Relaxed structures: In0.1875Ga0.8125As0.75P0.25/In0.125Al0.875As0.125P0.875 on GaAs(001)

Each layer is strained to the substrate's lattice, and an alloy is one quasirandom cell.

A superlattice of the two layers (Al21As21Ga19In8P27), relaxed in r2SCAN:
96
Lattice="7.9917 0 0 0 7.9917 0 0 0 33.3811" pbc="T T T"
Ga 4.003 4.022 0.695
Ga 7.978 4.016 0.675
Ga 4.031 7.954 0.676
Ga 7.949 7.962 0.687
P 5.984 7.914 2.031
As 1.994 4.073 2.084
As 5.993 4.065 2.078
As 2.001 7.912 2.065
Ga 5.99 6.046 3.473
In 5.959 1.942 3.556
In 2.04 1.992 3.628
Ga 1.999 5.999 3.574
As 4.041 6.004 4.955
As 7.944 6.007 4.95
P 4.028 1.991 5.168
As 7.967 1.99 5.165
Ga 4.07 4.002 6.419
Ga 7.917 4.05 6.446
Ga 4.062 7.987 6.428
Ga 7.923 7.94 6.46
As 2.002 7.892 7.746
P 5.989 4.005 7.842
As 2.003 4.093 7.751
P 5.989 7.981 7.838
Ga 5.997 1.993 9.184
Ga 2.002 6.004 9.239
Ga 5.99 5.996 9.162
In 1.991 1.987 9.261
As 4.02 6.01 10.6
As 7.97 6.002 10.614
As 4.111 1.975 10.734
As 7.874 1.982 10.753
Ga 4.023 4.042 12.023
Ga 7.966 4.037 12.07
Ga 4.068 7.934 12.109
Ga 7.92 7.94 12.123
As 2.026 4.073 13.42
As 5.968 4.098 13.46
As 2.008 7.911 13.459
P 5.985 7.882 13.51
In 5.935 1.979 14.947
Ga 2.028 5.978 14.944
Ga 5.971 6.008 14.945
In 2.066 2.012 14.997
As 7.99 5.889 16.321
As 4.005 5.995 16.423
As 7.978 2.104 16.498
P 4.022 2.001 16.594
Al 4.044 0.015 17.865
Al 4.01 3.987 17.885
Al 7.981 4.036 17.924
In 7.956 7.947 17.89
P 2.01 4.01 19.227
As 2.108 0.001 19.326
P 5.984 4.02 19.257
P 5.89 7.984 19.342
Al 5.975 2.021 20.603
Al 2.013 2.065 20.627
Al 2.019 5.94 20.621
Al 5.967 5.984 20.628
P 7.987 2.009 21.918
P 0.012 5.99 21.907
P 3.999 2.02 21.961
P 3.98 5.979 21.953
Al 0.015 4.005 23.239
Al 0.02 7.989 23.233
Al 3.984 4.01 23.266
Al 3.976 7.983 23.258
P 5.996 4.087 24.5
P 6.004 7.906 24.522
P 1.988 0.011 24.613
P 2.001 3.988 24.591
In 5.979 2.019 25.943
Al 1.971 5.981 25.915
Al 6.023 5.976 25.904
Al 2.009 2.015 25.953
P 7.988 5.887 27.238
P 0.096 2.102 27.321
As 4.001 5.988 27.319
P 3.899 2.006 27.4
Al 4.018 0.03 28.709
Al 0.015 4.006 28.703
Al 3.977 3.969 28.743
In 7.973 7.974 28.678
P 6 3.981 30.036
P 5.903 0.015 30.131
P 1.986 3.997 30.084
As 2.088 -0.001 30.172
Al 5.982 2.02 31.425
Al 5.976 5.971 31.376
Al 1.999 2.054 31.48
Al 2.004 5.937 31.457
P 4.012 5.967 32.722
P 7.966 5.987 32.705
P 4.005 2.016 32.78
P 7.973 1.998 32.762
